Relaxed surfaces of CdSe2 (Pa-3)

Miller indices refer to the conventional cell with roughly a = 6.7 Å. A slab's termination, or an adsorbate's site, needn't be the most stable one. Unless it was free, the lattice is the bulk crystal's, which may come from another functional.

A (511) slab (32 Cd and 64 Se atoms), relaxed in r2SCAN+rVV10 with the first 44 atoms held:
96
Lattice="9.389 0 0 4.6945 24.3934 0 0 0 23.8893" pbc="T T F"
Cd 4.695 1.807 10.028
Cd 9.389 1.807 10.028
Se 1.38 4.252 10.048
Se 8.422 11.559 10.009
Cd 7.042 14.004 10.028
Cd 11.736 14.004 10.028
Se 5.662 16.448 10.048
Se 12.704 23.755 10.009
Se 9.389 15.517 10.311
Se 7.042 22.825 10.272
Se 9.389 7.972 11.023
Se 2.347 0.665 11.062
Se 3.727 7.041 11.286
Cd 2.347 9.486 11.306
Cd 7.042 9.486 11.306
Se 10.356 11.931 11.325
Se 8.009 19.238 11.286
Cd 4.695 21.683 11.306
Cd 9.389 21.683 11.306
Se 10.769 24.128 11.325
Se 11.736 18.307 11.55
Se 4.695 11 11.589
Se 4.695 3.455 12.301
Se 11.736 20.541 12.34
Se 8.422 2.524 12.564
Cd 2.347 4.969 12.583
Cd 7.042 4.969 12.583
Se 5.662 7.414 12.603
Se 3.315 14.721 12.564
Cd 4.695 17.166 12.583
Cd 9.389 17.166 12.583
Se 6.074 19.611 12.603
Se 7.042 13.79 12.827
Se 9.389 6.483 12.866
Se 7.042 16.024 13.617
Se 4.695 23.331 13.578
Se 8.009 10.204 13.842
Se 8.422 22.4 13.842
Cd 2.347 0.452 13.861
Cd 7.042 0.452 13.861
Se 0.967 2.897 13.881
Cd 4.695 12.648 13.861
Cd 9.389 12.648 13.861
Se 10.769 15.093 13.881
Se 9.702 12.954 6.932
Se 4.185 21.497 6.946
Se 5.163 23.613 7.109
Se 7.375 13.436 7.16
Se 8.365 8.305 7.289
Se 8.336 20.457 7.309
Se 4.893 0.388 7.44
Se 2.666 7.321 7.636
Cd 7.686 23.081 7.599
Cd 9.835 10.511 7.832
Cd 6.218 11.237 7.881
Cd 11.295 22.937 7.857
Se 9.28 16.857 8.345
Se 6.337 8.746 8.485
Se 2.816 9.54 8.499
Se 3.196 3.667 8.611
Se 3.797 15.972 8.608
Cd 9.721 6.478 8.817
Cd 7.077 18.57 8.847
Se 10.214 20.634 8.754
Se 7.111 2.915 8.923
Cd 11.613 18.205 8.861
Se 4.554 20.047 8.86
Cd 4.606 5.931 8.986
Se 7.122 5.179 9.678
Se 4.638 12.483 9.736
Se 4.751 1.973 14.154
Se 2.267 9.277 14.211
Cd 4.783 8.525 14.903
Se 2.278 11.54 14.966
Se 9.529 18.802 15.029
Cd 7.007 20.278 15.043
Cd 11.86 20.644 15.028
Cd 9.057 7.977 15.072
Se 3.869 18.215 15.136
Se 6.193 10.788 15.278
Se 10.287 22.877 15.281
Se 6.573 4.915 15.39
Se 3.052 5.709 15.404
Se 4.804 21.991 15.545
Cd 3.171 3.219 16.009
Cd 12.177 15.912 16.032
Cd 8.943 3.944 16.057
Se 6.723 7.134 16.253
Cd 6.397 15.768 16.291
Se 4.496 14.067 16.449
Se 10.413 6.15 16.6
Se 5.748 18.391 16.58
Se 2.014 1.019 16.729
Se 8.92 15.236 16.781
Se 9.898 17.352 16.943
Se 9.076 1.501 16.958

A (210) slab (16 Cd and 32 Se atoms), relaxed in r2SCAN+rVV10:
48
Lattice="6.639 0 0 0 14.8453 0 0 0 28.0919" pbc="T T F"
Se 2.401 13.388 7.092
Cd 0.104 12.94 8.325
Se 3.957 12.798 8.816
Se 4.117 2.09 9.138
Se 5.947 9.263 9.195
Se 2.564 3.836 9.678
Cd 3.43 10.208 9.856
Cd 0.097 2.708 9.971
Se 0.714 0.1 10.092
Se 2.567 7.612 10.096
Se 0.688 10.997 10.052
Cd 3.497 14.828 10.789
Cd 0.04 7.643 11.252
Se 3.986 7.068 11.921
Se 5.995 14.537 12.004
Se 5.849 3.638 12.311
Cd 3.11 4.445 12.335
Se 4.041 10.931 12.383
Cd 0.008 11.914 12.666
Se 2.663 12.823 12.749
Se 0.589 5.464 12.927
Se 2.635 1.761 12.959
Se 0.696 9.279 13.316
Cd 0.058 1.619 14.038
Cd 3.377 8.772 14.054
Se 4.015 1.113 14.775
Se 5.955 8.631 15.132
Se 3.908 4.928 15.165
Se 5.983 12.414 15.343
Cd 3.328 13.323 15.426
Se 0.722 14.306 15.709
Cd 6.429 5.947 15.756
Se 2.53 6.754 15.781
Se 2.675 10.7 16.088
Se 0.667 3.323 16.171
Cd 3.359 2.749 16.84
Cd 0.177 10.41 17.303
Se 5.887 2.779 17.996
Se 4.033 10.292 18
Se 4.008 14.24 18.04
Cd 3.417 7.683 18.121
Cd 0.111 0.183 18.236
Se 5.883 6.556 18.414
Se 2.628 1.128 18.897
Se 0.798 8.301 18.954
Se 0.637 12.439 19.276
Cd 3.424 12.297 19.767
Se 5.721 11.85 21

A (100) slab (12 Cd and 24 Se atoms), relaxed in r2SCAN+rVV10 with the first 16 atoms held:
36
Lattice="6.639 0 0 0 6.639 0 0 0 32.3458" pbc="T T F"
Se 5.955 0.684 11.878
Se 4.004 4.004 11.878
Se 2.635 0.684 13.829
Se 0.684 4.004 13.829
Cd 0 0 14.513
Cd 3.32 3.32 14.513
Se 5.955 2.635 15.197
Se 4.004 5.955 15.197
Se 2.635 2.635 17.149
Se 0.684 5.955 17.149
Cd 3.32 0 17.833
Cd 0 3.32 17.833
Se 5.955 0.684 18.517
Se 4.004 4.004 18.517
Se 2.635 0.684 20.468
Se 0.684 4.004 20.468
Se 2.672 0.82 7.051
Se 0.648 4.139 7.051
Cd 0.217 0.072 8.036
Cd 3.103 3.392 8.036
Se 5.932 2.718 8.404
Se 4.027 6.038 8.404
Se 2.599 2.618 10.574
Se 0.721 5.937 10.574
Cd 6.574 3.295 11.111
Cd 3.385 6.615 11.111
Cd 3.254 3.295 21.235
Cd 0.065 6.615 21.235
Se 5.918 2.618 21.772
Se 4.04 5.937 21.772
Se 2.612 2.718 23.942
Se 0.707 6.038 23.942
Cd 3.536 0.072 24.31
Cd 6.423 3.392 24.31
Se 5.992 0.82 25.295
Se 3.967 4.139 25.295
